Relaxed crystal structures

V4Rh (C2/m), relaxed in r2SCAN:
{"group": "C2/m", "cell": {"a": 12.002, "b": 4.157, "c": 2.672, "beta": 97.26}, "sites": [["V", "4i", 0.2049, 0, 0.8039], ["V", "4i", 0.3995, 0, 0.5845], ["Rh", "2a", 0, 0, 0]]}

VRh (P4/mmm), relaxed in r2SCAN:
{"group": "P4/mmm", "cell": {"a": 2.718, "c": 3.628}, "sites": [["V", "1a", 0, 0, 0], ["Rh", "1d", 0.5, 0.5, 0.5]]}

V5Rh3 (P-4m2), relaxed in r2SCAN:
{"group": "P-4m2", "cell": {"a": 4.731, "c": 4.808}, "sites": [["Rh", "1a", 0, 0, 0], ["V", "1d", 0, 0, 0.5], ["Rh", "2g", 0, 0.5, 0.7248], ["V", "4k", 0.2565, 0.5, 0.2398]]}

V3Rh2 (I4/mmm), relaxed in r2SCAN:
{"group": "I4/mmm", "cell": {"a": 2.843, "c": 16.926}, "sites": [["V", "2a", 0, 0, 0], ["Rh", "4e", 0, 0, 0.3882], ["V", "4e", 0, 0, 0.2027]]}

V8Rh (I4/mmm), relaxed in r2SCAN:
{"group": "I4/mmm", "cell": {"a": 8.923, "c": 2.987}, "sites": [["Rh", "2a", 0, 0, 0], ["V", "8h", 0.3307, 0.3307, 0], ["V", "8i", 0.3339, 0, 0]]}

VRh (I41/amd), relaxed in r2SCAN:
{"group": "I4_1/amd", "origin": 1, "cell": {"a": 3.699, "c": 7.918}, "sites": [["V", "4a", 0, 0, 0], ["Rh", "4b", 0, 0, 0.5]]}

VRh2 (Immm), relaxed in r2SCAN:
{"group": "Immm", "cell": {"a": 2.693, "b": 8.283, "c": 3.64}, "sites": [["V", "2a", 0, 0, 0], ["Rh", "4g", 0, 0.3396, 0]]}
